Relaxed structures from a DFT study of interstitial N at the 1/2⟨110⟩ 60° dislocation in Rh (Fm-3m)

They can include metastable forms and reference structures, such as a clean host or a free molecule. Learned potentials proposed many of the starting structures, and made any amorphous part.

The defect in the dipole's cell (NRh630), relaxed in PBEsol with the first 420 atoms held:
631
Lattice="40.6923 0 -0.6684 1.2043 26.2167 0.6924 0 0 8.0214" pbc="T T T"
Rh 39.639 9.877 -0.299
Rh 38.204 7.618 -0.202
Rh 35.098 9.699 -0.171
Rh 36.579 11.949 -0.233
Rh 33.527 14.043 -0.163
Rh 33.828 0.95 -0.06
Rh 30.61 3.037 -0.112
Rh 35.337 3.162 -0.056
Rh 27.461 5.187 -0.125
Rh 32.133 5.243 -0.098
Rh 36.815 5.379 -0.078
Rh 24.398 7.395 -0.107
Rh 29.011 7.377 -0.102
Rh 19.806 7.525 -0.113
Rh 33.62 7.463 -0.122
Rh 25.966 9.565 -0.075
Rh 30.534 9.587 -0.102
Rh 21.406 9.667 -0.066
Rh 32.038 11.811 -0.119
Rh 38.6 1.124 0.007
Rh 40.088 3.338 0.003
Rh 2.021 7.829 0.24
Rh 0.868 5.543 0.703
Rh 35.343 20.712 0.672
Rh 36.815 22.917 0.705
Rh 38.303 25.131 0.701
Rh 2.701 1.299 0.774
Rh 40.088 20.876 0.786
Rh 41.566 23.092 0.764
Rh 7.524 1.367 0.937
Rh 4.237 3.482 0.891
Rh 40.325 14.306 0.942
Rh 38.699 18.637 0.91
Rh 12.33 1.321 1.006
Rh 9.119 3.534 1.036
Rh 40.47 7.722 1.049
Rh 38.845 12.043 1.031
Rh 37.264 16.377 1.008
Rh 13.991 3.427 1.091
Rh 5.761 5.64 1.101
Rh 37.373 9.78 1.11
Rh 35.793 14.118 1.095
Rh 29.797 5.202 1.227
Rh 20.435 5.313 1.179
Rh 34.471 5.305 1.249
Rh 15.682 5.508 1.171
Rh 10.679 5.668 1.161
Rh 22.096 7.448 1.227
Rh 26.704 7.371 1.234
Rh 31.317 7.41 1.23
Rh 35.918 7.533 1.186
Rh 17.535 7.624 1.223
Rh 13.092 7.872 1.235
Rh 32.817 9.634 1.207
Rh 34.31 11.87 1.167
Rh 36.211 1.033 1.312
Rh 32.972 3.09 1.255
Rh 37.709 3.246 1.306
Rh 39.172 5.462 1.281
Rh 8.712 7.89 1.279
Rh 23.683 9.601 1.267
Rh 28.251 9.561 1.252
Rh 19.139 9.757 1.275
Rh 14.644 9.988 1.295
Rh 10.167 10.113 1.344
Rh 16.198 12.118 1.341
Rh 4.257 7.856 1.431
Rh 5.706 10.07 1.444
Rh 7.198 12.293 1.428
Rh 11.697 12.292 1.371
Rh 13.247 14.443 1.402
Rh 8.709 14.504 1.432
Rh 2.382 25.305 1.436
Rh 2.685 12.212 1.54
Rh 4.172 14.444 1.496
Rh 1.112 16.556 1.548
Rh 5.676 16.668 1.478
Rh 10.244 16.691 1.451
Rh 2.59 18.792 1.498
Rh 7.199 18.879 1.478
Rh 11.812 18.861 1.483
Rh 4.077 21.012 1.474
Rh 13.427 21.012 1.526
Rh 8.749 21.069 1.501
Rh 5.6 23.218 1.488
Rh 7.151 25.407 1.544
Rh 1.209 9.975 1.613
Rh 10.326 23.24 1.551
Rh 11.919 25.398 1.622
Rh 35.906 25.035 1.999
Rh 0.304 1.219 2.051
Rh 1.797 3.434 2.077
Rh 37.731 20.793 2.1
Rh 39.194 23.009 2.075
Rh 40.692 25.222 2.07
Rh 5.11 1.342 2.204
Rh 40.986 18.722 2.196
Rh 9.931 1.367 2.315
Rh 6.673 3.512 2.323
Rh 3.327 5.594 2.303
Rh 41.111 12.137 2.288
Rh 39.531 16.474 2.272
Rh 36.434 18.532 2.334
Rh 14.732 1.227 2.363
Rh 16.392 3.313 2.441
Rh 11.568 3.517 2.406
Rh 39.639 9.877 2.374
Rh 36.579 11.949 2.441
Rh 38.059 14.212 2.351
Rh 35.003 16.28 2.438
Rh 27.461 5.187 2.549
Rh 18.073 5.403 2.511
Rh 13.223 5.612 2.504
Rh 8.193 5.663 2.482
Rh 38.204 7.618 2.472
Rh 35.098 9.699 2.502
Rh 33.527 14.043 2.511
Rh 33.828 0.95 2.613
Rh 30.61 3.037 2.562
Rh 35.337 3.162 2.617
Rh 32.133 5.243 2.576
Rh 36.815 5.379 2.596
Rh 24.398 7.395 2.567
Rh 29.011 7.377 2.572
Rh 19.806 7.525 2.561
Rh 33.62 7.463 2.552
Rh 15.296 7.746 2.563
Rh 10.905 7.923 2.589
Rh 25.966 9.565 2.599
Rh 30.534 9.587 2.572
Rh 21.406 9.667 2.608
Rh 16.886 9.868 2.619
Rh 32.038 11.811 2.554
Rh 38.6 1.124 2.681
Rh 40.088 3.338 2.677
Rh 6.492 7.859 2.666
Rh 7.936 10.096 2.723
Rh 12.404 10.082 2.652
Rh 18.446 12.002 2.666
Rh 13.949 12.223 2.691
Rh 9.446 12.31 2.731
Rh 15.511 14.36 2.73
Rh 4.946 12.263 2.812
Rh 6.442 14.485 2.795
Rh 10.978 14.492 2.751
Rh 3.393 16.621 2.843
Rh 7.96 16.694 2.798
Rh 12.528 16.655 2.783
Rh 4.893 18.845 2.82
Rh 9.506 18.885 2.816
Rh 1.739 20.95 2.801
Rh 6.413 21.054 2.822
Rh 3.238 23.165 2.794
Rh 4.764 25.371 2.82
Rh 2.021 7.829 2.913
Rh 3.464 10.04 2.855
Rh 1.901 14.385 2.884
Rh 11.086 21.055 2.852
Rh 7.963 23.243 2.859
Rh 12.687 23.206 2.908
Rh 9.538 25.418 2.928
Rh 14.3 25.339 2.979
Rh 35.343 20.712 3.346
Rh 2.701 1.299 3.447
Rh 0.868 5.543 3.376
Rh 36.815 22.917 3.379
Rh 41.566 23.092 3.438
Rh 38.303 25.131 3.375
Rh 40.088 20.876 3.459
Rh 7.524 1.367 3.611
Rh 4.237 3.482 3.565
Rh 40.325 14.306 3.616
Rh 38.699 18.637 3.584
Rh 12.33 1.321 3.679
Rh 9.119 3.534 3.71
Rh 40.47 7.722 3.722
Rh 38.845 12.043 3.705
Rh 37.264 16.377 3.682
Rh 13.991 3.427 3.765
Rh 15.682 5.508 3.845
Rh 5.761 5.64 3.775
Rh 10.679 5.668 3.835
Rh 37.373 9.78 3.784
Rh 34.31 11.87 3.84
Rh 35.793 14.118 3.769
Rh 32.972 3.09 3.929
Rh 29.797 5.202 3.901
Rh 20.435 5.313 3.852
Rh 34.471 5.305 3.923
Rh 22.096 7.448 3.901
Rh 26.704 7.371 3.908
Rh 31.317 7.41 3.904
Rh 35.918 7.533 3.86
Rh 17.535 7.624 3.897
Rh 13.092 7.872 3.909
Rh 23.683 9.601 3.941
Rh 28.251 9.561 3.926
Rh 32.817 9.634 3.881
Rh 19.139 9.757 3.949
Rh 36.211 1.033 3.985
Rh 37.709 3.246 3.98
Rh 39.172 5.462 3.955
Rh 8.712 7.89 3.953
Rh 14.644 9.988 3.969
Rh 10.167 10.113 4.018
Rh 16.198 12.118 4.015
Rh 11.697 12.292 4.044
Rh 4.257 7.856 4.105
Rh 5.706 10.07 4.117
Rh 7.198 12.293 4.102
Rh 13.247 14.443 4.076
Rh 8.709 14.504 4.106
Rh 10.244 16.691 4.125
Rh 4.077 21.012 4.148
Rh 2.382 25.305 4.11
Rh 2.685 12.212 4.213
Rh 4.172 14.444 4.17
Rh 1.112 16.556 4.222
Rh 5.676 16.668 4.152
Rh 2.59 18.792 4.172
Rh 7.199 18.879 4.152
Rh 11.812 18.861 4.156
Rh 13.427 21.012 4.2
Rh 8.749 21.069 4.175
Rh 5.6 23.218 4.161
Rh 10.326 23.24 4.225
Rh 7.151 25.407 4.217
Rh 1.209 9.975 4.286
Rh 11.919 25.398 4.295
Rh 0.304 1.219 4.725
Rh 39.194 23.009 4.749
Rh 35.906 25.035 4.672
Rh 40.692 25.222 4.744
Rh 1.797 3.434 4.751
Rh 37.731 20.793 4.774
Rh 5.11 1.342 4.877
Rh 39.531 16.474 4.946
Rh 40.986 18.722 4.87
Rh 14.732 1.227 5.036
Rh 9.931 1.367 4.989
Rh 6.672 3.512 4.996
Rh 3.327 5.594 4.977
Rh 39.639 9.877 5.048
Rh 41.111 12.137 4.962
Rh 38.059 14.212 5.025
Rh 36.434 18.532 5.008
Rh 16.392 3.313 5.115
Rh 11.568 3.517 5.079
Rh 38.204 7.618 5.146
Rh 36.579 11.949 5.114
Rh 35.003 16.28 5.112
Rh 30.61 3.037 5.236
Rh 27.461 5.187 5.223
Rh 32.133 5.243 5.25
Rh 18.073 5.403 5.184
Rh 13.223 5.612 5.177
Rh 8.193 5.663 5.156
Rh 24.398 7.395 5.241
Rh 29.011 7.377 5.246
Rh 19.806 7.525 5.234
Rh 33.62 7.463 5.226
Rh 15.296 7.746 5.237
Rh 30.534 9.587 5.246
Rh 35.098 9.699 5.176
Rh 32.038 11.811 5.228
Rh 33.527 14.043 5.185
Rh 33.828 0.95 5.287
Rh 35.337 3.162 5.291
Rh 40.088 3.338 5.35
Rh 36.815 5.379 5.27
Rh 6.492 7.859 5.34
Rh 10.905 7.923 5.263
Rh 25.966 9.565 5.272
Rh 21.406 9.667 5.282
Rh 16.886 9.868 5.293
Rh 12.404 10.082 5.325
Rh 18.446 12.002 5.34
Rh 38.6 1.124 5.354
Rh 7.936 10.096 5.397
Rh 13.949 12.223 5.365
Rh 9.446 12.31 5.404
Rh 15.511 14.36 5.403
Rh 10.978 14.492 5.425
Rh 3.464 10.04 5.529
Rh 4.946 12.263 5.486
Rh 6.442 14.485 5.469
Rh 3.393 16.621 5.517
Rh 7.96 16.694 5.472
Rh 12.528 16.655 5.456
Rh 4.893 18.845 5.494
Rh 9.506 18.885 5.49
Rh 1.739 20.95 5.475
Rh 6.413 21.054 5.496
Rh 11.086 21.055 5.526
Rh 3.238 23.165 5.468
Rh 7.963 23.243 5.533
Rh 4.764 25.371 5.494
Rh 2.021 7.829 5.587
Rh 1.901 14.385 5.557
Rh 12.687 23.206 5.582
Rh 9.538 25.418 5.602
Rh 14.3 25.339 5.653
Rh 0.868 5.543 6.05
Rh 35.343 20.712 6.02
Rh 38.303 25.131 6.049
Rh 2.701 1.299 6.121
Rh 40.088 20.876 6.133
Rh 36.815 22.917 6.052
Rh 41.566 23.092 6.112
Rh 4.237 3.482 6.239
Rh 7.524 1.367 6.284
Rh 40.325 14.306 6.29
Rh 38.699 18.637 6.258
Rh 12.33 1.321 6.353
Rh 13.991 3.427 6.438
Rh 9.119 3.534 6.383
Rh 5.761 5.64 6.449
Rh 40.47 7.722 6.396
Rh 38.845 12.043 6.378
Rh 35.793 14.118 6.442
Rh 37.264 16.377 6.356
Rh 20.435 5.313 6.526
Rh 15.682 5.508 6.518
Rh 10.679 5.668 6.509
Rh 35.918 7.533 6.533
Rh 37.373 9.78 6.457
Rh 34.31 11.87 6.514
Rh 32.972 3.09 6.603
Rh 29.797 5.202 6.575
Rh 34.471 5.305 6.596
Rh 39.172 5.462 6.629
Rh 22.096 7.448 6.574
Rh 26.704 7.371 6.581
Rh 31.317 7.41 6.577
Rh 17.535 7.624 6.571
Rh 8.712 7.89 6.627
Rh 13.092 7.872 6.583
Rh 23.683 9.601 6.614
Rh 28.251 9.561 6.599
Rh 32.817 9.634 6.554
Rh 19.139 9.757 6.622
Rh 14.644 9.988 6.643
Rh 36.211 1.033 6.659
Rh 37.709 3.246 6.654
Rh 10.167 10.113 6.691
Rh 16.198 12.118 6.689
Rh 11.697 12.292 6.718
Rh 4.257 7.856 6.778
Rh 5.706 10.071 6.791
Rh 7.198 12.293 6.775
Rh 4.172 14.444 6.843
Rh 13.247 14.443 6.75
Rh 8.709 14.504 6.78
Rh 5.676 16.668 6.826
Rh 10.244 16.691 6.799
Rh 2.59 18.792 6.846
Rh 7.199 18.879 6.826
Rh 11.812 18.861 6.83
Rh 4.077 21.012 6.821
Rh 8.749 21.069 6.848
Rh 5.6 23.218 6.835
Rh 2.382 25.305 6.784
Rh 2.685 12.212 6.887
Rh 1.112 16.556 6.895
Rh 13.427 21.012 6.874
Rh 10.326 23.24 6.898
Rh 7.151 25.407 6.891
Rh 1.209 9.975 6.96
Rh 11.919 25.398 6.969
Rh 35.906 25.035 7.346
Rh 0.304 1.219 7.398
Rh 1.797 3.434 7.424
Rh 37.731 20.793 7.447
Rh 39.194 23.009 7.422
Rh 40.692 25.222 7.417
Rh 40.986 18.722 7.544
Rh 5.11 1.342 7.551
Rh 41.111 12.137 7.635
Rh 39.531 16.474 7.62
Rh 14.732 1.227 7.71
Rh 9.931 1.367 7.662
Rh 6.672 3.512 7.67
Rh 3.327 5.594 7.651
Rh 38.059 14.212 7.698
Rh 36.434 18.532 7.681
Rh 16.392 3.313 7.788
Rh 11.568 3.517 7.753
Rh 8.193 5.663 7.829
Rh 35.003 16.28 7.785
Rh 18.073 5.403 7.858
Rh 13.223 5.612 7.851
Rh 15.296 7.746 7.911
Rh 10.905 7.924 7.936
Rh 6.492 7.859 8.014
Rh 16.886 9.868 7.967
Rh 12.404 10.082 7.999
Rh 18.446 12.002 8.014
Rh 13.949 12.223 8.038
Rh 7.936 10.096 8.07
Rh 9.446 12.31 8.078
Rh 15.511 14.36 8.078
Rh 6.442 14.485 8.143
Rh 10.978 14.492 8.1
Rh 7.96 16.694 8.146
Rh 12.528 16.655 8.131
Rh 1.739 20.95 8.149
Rh 3.238 23.165 8.142
Rh 3.464 10.04 8.202
Rh 4.946 12.263 8.16
Rh 1.901 14.385 8.232
Rh 3.393 16.621 8.191
Rh 4.893 18.845 8.168
Rh 9.506 18.885 8.164
Rh 6.413 21.054 8.171
Rh 11.086 21.055 8.2
Rh 7.963 23.243 8.207
Rh 4.764 25.371 8.168
Rh 12.687 23.206 8.256
Rh 14.3 25.339 8.327
Rh 9.538 25.418 8.276
Rh 19.52 1.013 -0.28
Rh 24.294 0.858 -0.235
Rh 29.066 0.854 -0.16
Rh 25.886 3.016 -0.17
Rh 21.157 3.116 -0.207
Rh 22.784 5.244 -0.148
Rh 27.504 11.745 -0.058
Rh 29.015 13.957 -0.054
Rh 22.963 11.81 -0.027
Rh 24.514 13.953 0.004
Rh 26.048 16.119 0.033
Rh 23.131 18.359 0.137
Rh 27.51 18.369 0.093
Rh 25.67 20.534 0.254
Rh 30.483 20.614 0.294
Rh 22.184 22.839 0.302
Rh 27.184 22.737 0.372
Rh 23.871 24.953 0.391
Rh 31.996 22.778 0.502
Rh 28.71 24.901 0.455
Rh 33.516 24.961 0.606
Rh 17.127 1.121 1.041
Rh 26.675 0.837 1.131
Rh 21.908 0.923 1.082
Rh 23.524 3.049 1.146
Rh 18.779 3.208 1.115
Rh 34.193 18.425 1.131
Rh 31.45 0.889 1.232
Rh 28.247 3.013 1.194
Rh 25.124 5.201 1.199
Rh 31.267 13.989 1.236
Rh 32.749 16.211 1.191
Rh 25.235 11.758 1.297
Rh 29.77 11.769 1.253
Rh 20.699 11.894 1.319
Rh 26.767 13.933 1.317
Rh 28.278 16.152 1.322
Rh 22.26 14.027 1.357
Rh 17.764 14.254 1.383
Rh 23.807 16.153 1.398
Rh 19.324 16.389 1.429
Rh 14.804 16.587 1.442
Rh 29.727 18.386 1.375
Rh 25.312 18.292 1.454
Rh 20.919 18.518 1.482
Rh 16.4 18.73 1.489
Rh 22.929 20.635 1.549
Rh 18.095 20.855 1.55
Rh 28.1 20.589 1.594
Rh 19.796 22.951 1.612
Rh 15.047 23.143 1.586
Rh 24.628 22.735 1.679
Rh 26.285 24.88 1.747
Rh 21.47 25.037 1.693
Rh 16.682 25.251 1.659
Rh 32.912 20.662 1.773
Rh 29.574 22.749 1.752
Rh 31.114 24.92 1.86
Rh 34.426 22.827 1.974
Rh 24.295 0.854 2.437
Rh 19.52 1.014 2.394
Rh 29.061 0.85 2.513
Rh 25.885 3.014 2.503
Rh 21.155 3.121 2.466
Rh 22.784 5.244 2.525
Rh 27.504 11.744 2.617
Rh 22.963 11.809 2.646
Rh 29.015 13.957 2.62
Rh 30.507 16.178 2.602
Rh 31.962 18.387 2.605
Rh 24.514 13.949 2.677
Rh 20.012 14.139 2.708
Rh 26.05 16.119 2.701
Rh 21.565 16.267 2.752
Rh 17.071 16.498 2.774
Rh 23.124 18.373 2.805
Rh 27.503 18.365 2.764
Rh 18.673 18.631 2.824
Rh 14.11 18.806 2.823
Rh 25.558 20.564 2.87
Rh 20.484 20.753 2.879
Rh 15.752 20.944 2.871
Rh 17.417 23.057 2.936
Rh 30.518 20.614 2.968
Rh 27.101 22.705 3.034
Rh 22.208 22.83 2.962
Rh 19.072 25.148 3.01
Rh 23.879 24.933 3.055
Rh 28.692 24.886 3.128
Rh 32.001 22.784 3.177
Rh 33.519 24.962 3.279
Rh 21.91 0.921 3.748
Rh 17.127 1.121 3.716
Rh 26.673 0.835 3.803
Rh 23.524 3.049 3.82
Rh 18.779 3.208 3.79
Rh 34.192 18.426 3.806
Rh 31.451 0.89 3.906
Rh 28.247 3.013 3.867
Rh 25.124 5.201 3.872
Rh 29.77 11.768 3.928
Rh 31.267 13.989 3.91
Rh 32.749 16.211 3.866
Rh 25.234 11.758 3.971
Rh 20.699 11.895 3.993
Rh 26.767 13.934 3.991
Rh 22.259 14.028 4.031
Rh 28.278 16.153 3.996
Rh 29.729 18.388 4.044
Rh 17.764 14.254 4.057
Rh 23.806 16.154 4.065
Rh 19.324 16.389 4.102
Rh 14.804 16.588 4.115
Rh 25.311 18.287 4.111
Rh 20.918 18.517 4.157
Rh 16.4 18.73 4.161
Rh 22.917 20.625 4.208
Rh 28.107 20.59 4.238
Rh 18.095 20.854 4.204
Rh 24.632 22.722 4.315
Rh 19.798 22.952 4.28
Rh 15.047 23.143 4.261
Rh 16.682 25.251 4.333
Rh 32.907 20.663 4.447
Rh 29.579 22.751 4.417
Rh 26.281 24.876 4.428
Rh 21.468 25.039 4.36
Rh 31.117 24.921 4.531
Rh 34.424 22.826 4.648
Rh 24.293 0.858 5.109
Rh 19.52 1.013 5.068
Rh 21.157 3.117 5.139
Rh 29.066 0.853 5.186
Rh 25.886 3.016 5.177
Rh 22.784 5.243 5.199
Rh 27.504 11.746 5.29
Rh 22.963 11.81 5.32
Rh 29.015 13.958 5.293
Rh 30.506 16.179 5.276
Rh 31.96 18.391 5.281
Rh 24.514 13.953 5.351
Rh 20.012 14.14 5.382
Rh 26.049 16.12 5.371
Rh 21.564 16.262 5.426
Rh 17.071 16.498 5.448
Rh 27.512 18.369 5.433
Rh 23.127 18.362 5.477
Rh 18.668 18.63 5.496
Rh 14.111 18.807 5.497
Rh 25.669 20.503 5.473
Rh 20.419 20.748 5.533
Rh 15.761 20.943 5.545
Rh 30.487 20.615 5.639
Rh 22.186 22.84 5.62
Rh 17.417 23.055 5.609
Rh 27.166 22.727 5.707
Rh 23.866 24.948 5.719
Rh 19.071 25.146 5.683
Rh 28.711 24.899 5.8
Rh 31.998 22.78 5.851
Rh 33.517 24.961 5.952
Rh 21.906 0.924 6.425
Rh 17.128 1.12 6.389
Rh 26.685 0.848 6.478
Rh 23.524 3.049 6.494
Rh 28.25 3.017 6.541
Rh 18.78 3.208 6.463
Rh 25.124 5.201 6.547
Rh 32.748 16.212 6.539
Rh 34.191 18.426 6.479
Rh 31.452 0.89 6.58
Rh 25.234 11.758 6.645
Rh 29.77 11.769 6.601
Rh 31.267 13.989 6.583
Rh 20.698 11.894 6.667
Rh 26.767 13.934 6.665
Rh 22.26 14.025 6.705
Rh 17.762 14.25 6.73
Rh 23.805 16.154 6.741
Rh 28.274 16.155 6.671
Rh 29.731 18.384 6.719
Rh 19.32 16.384 6.776
Rh 14.804 16.588 6.789
Rh 25.324 18.26 6.794
Rh 20.908 18.516 6.832
Rh 16.398 18.729 6.836
Rh 22.663 20.561 6.883
Rh 28.112 20.592 6.927
Rh 18.098 20.855 6.887
N 24.493 21 6.874
Rh 15.048 23.143 6.934
Rh 24.665 22.877 7.021
Rh 19.802 22.95 6.956
Rh 21.473 25.033 7.037
Rh 16.683 25.25 7.007
Rh 32.903 20.661 7.12
Rh 29.581 22.757 7.094
Rh 26.324 24.906 7.102
Rh 31.12 24.922 7.207
Rh 34.42 22.825 7.322
Rh 30.506 16.178 7.95
Rh 31.959 18.389 7.956
Rh 20.012 14.14 8.055
Rh 21.564 16.261 8.099
Rh 17.07 16.498 8.121
Rh 18.668 18.631 8.175
Rh 14.111 18.806 8.171
Rh 20.423 20.751 8.248
Rh 15.761 20.943 8.219
Rh 17.417 23.055 8.283
Rh 19.072 25.146 8.358
